Relaxed surfaces of NiCoLi2O4 (P-1)

Miller indices refer to the conventional cell with roughly a = 4.9 Å, b = 2.8 Å, c = 5.0 Å, alpha = 71.8°, beta = 79.7°, gamma = 88.2°. A slab's termination, or an adsorbate's site, needn't be the most stable one. Unless it was free, the lattice is the bulk crystal's, which may come from another functional.

A (1-11) slab with H2O added as an adsorbate (8 Co, 2 H, 16 Li, 8 Ni and 33 O atoms, net moment 6 μB), relaxed in r2SCAN+U with the first 16 atoms held:
67
Lattice="6.3537 0 0 1.4565 10.3841 0 0 0 20.2151" pbc="T T F"
O 4.273 0.549 5.728
O 3.069 3.142 5.75
O 1.827 5.743 5.727
O 6.972 8.333 5.744
Co 2.556 1.313 5.857
O 0.781 2.073 5.938
Li 5.047 2.538 5.898
Ni 1.33 3.914 5.878
O 5.895 4.645 5.949
Li 3.776 5.059 5.914
Co 6.462 6.507 5.855
O 4.682 7.265 5.944
Li 2.602 7.735 5.896
Ni 5.232 9.105 5.88
O 3.442 9.831 5.948
Li 7.682 10.245 5.91
Li 4.424 0.599 7.916
O 2.368 1.215 7.899
Ni 0.649 1.969 7.901
O 5.249 2.665 7.92
Li 3.149 3.274 7.899
O 1.218 3.933 7.866
Co 5.773 4.544 7.873
O 3.955 5.16 7.906
Li 1.974 5.768 7.866
O 6.291 6.378 7.89
Ni 4.573 7.162 7.877
O 2.814 7.893 7.898
Li 7.066 8.468 7.884
O 5.134 9.154 7.858
Co 3.336 9.748 7.878
O 1.503 10.373 7.958
Li 2.551 1.339 9.826
O 0.543 1.95 9.842
Li 1.36 3.863 9.837
O 5.619 4.444 9.799
Ni 3.874 5.173 9.821
O 2.164 5.945 9.812
Li 6.47 6.57 9.829
O 4.494 7.148 9.766
Co 2.682 7.786 9.822
O 7.249 8.396 9.826
Li 5.265 9.101 9.845
O 3.239 9.627 9.794
Ni 7.777 10.354 9.843
Co 5.081 2.589 9.869
O 3.274 3.195 9.887
O 4.522 0.758 9.954
O 7.709 10.249 11.713
O 4.973 2.572 11.77
Li 5.838 4.633 11.83
O 3.777 5.125 11.769
Li 4.704 7.264 11.789
O 2.567 7.715 11.756
Ni 7.122 8.432 11.81
Li 3.404 9.627 11.774
Co 4.482 0.645 11.897
Li 0.628 2.105 11.854
Ni 3.214 3.313 11.864
Co 1.989 5.872 11.853
O 5.396 9.158 11.894
O 1.49 4.055 11.983
O 6.62 6.603 11.963
O 2.612 1.471 12.146
H 2.864 1.304 13.093
O 4.419 0.732 13.744
H 5.808 10.211 14.067

A (1-11) slab (8 Co, 16 Li, 8 Ni and 32 O atoms, net moment 8 μB), relaxed in r2SCAN+U with the first 16 atoms held:
64
Lattice="6.3537 0 0 1.4565 10.3841 0 0 0 20.2151" pbc="T T F"
O 4.273 0.549 5.728
O 3.069 3.142 5.75
O 1.827 5.743 5.727
O 6.972 8.333 5.744
Co 2.556 1.313 5.857
O 0.781 2.073 5.938
Li 5.047 2.538 5.898
Ni 1.33 3.914 5.878
O 5.895 4.645 5.949
Li 3.776 5.059 5.914
Co 6.462 6.507 5.855
O 4.682 7.265 5.944
Li 2.602 7.735 5.896
Ni 5.232 9.105 5.88
O 3.442 9.831 5.948
Li 7.682 10.245 5.91
Li 4.427 0.581 7.871
O 2.375 1.201 7.893
Ni 0.659 1.971 7.885
O 5.258 2.69 7.909
Li 3.159 3.273 7.891
O 1.223 3.949 7.861
Co 5.777 4.554 7.874
O 3.957 5.17 7.917
Li 1.976 5.774 7.87
O 6.28 6.393 7.895
Ni 4.563 7.162 7.887
O 2.806 7.884 7.91
Li 7.062 8.462 7.891
O 5.128 9.143 7.861
Co 3.329 9.744 7.874
O 1.508 10.363 7.92
O 4.601 0.744 9.82
Li 2.551 1.363 9.844
O 0.572 1.968 9.799
Co 5.104 2.583 9.841
Li 1.37 3.862 9.824
O 5.624 4.446 9.807
Ni 3.87 5.166 9.83
O 2.153 5.935 9.821
Li 6.454 6.555 9.843
O 4.476 7.16 9.795
Co 2.655 7.776 9.84
Li 5.276 9.059 9.823
O 3.176 9.637 9.805
Ni 7.775 10.359 9.827
O 3.306 3.185 9.854
O 7.21 8.377 9.853
Li 0.754 2.076 11.799
O 4.987 2.492 11.768
Ni 3.199 3.224 11.837
Li 5.838 4.598 11.817
O 3.749 5.065 11.773
Li 4.658 7.27 11.802
O 2.54 7.688 11.768
Ni 7.104 8.415 11.834
Li 3.384 9.78 11.82
O 7.655 10.255 11.769
Co 4.419 0.631 11.86
Co 1.971 5.825 11.857
O 2.701 1.396 11.99
O 1.46 3.998 11.966
O 6.605 6.588 11.985
O 5.365 9.188 11.969
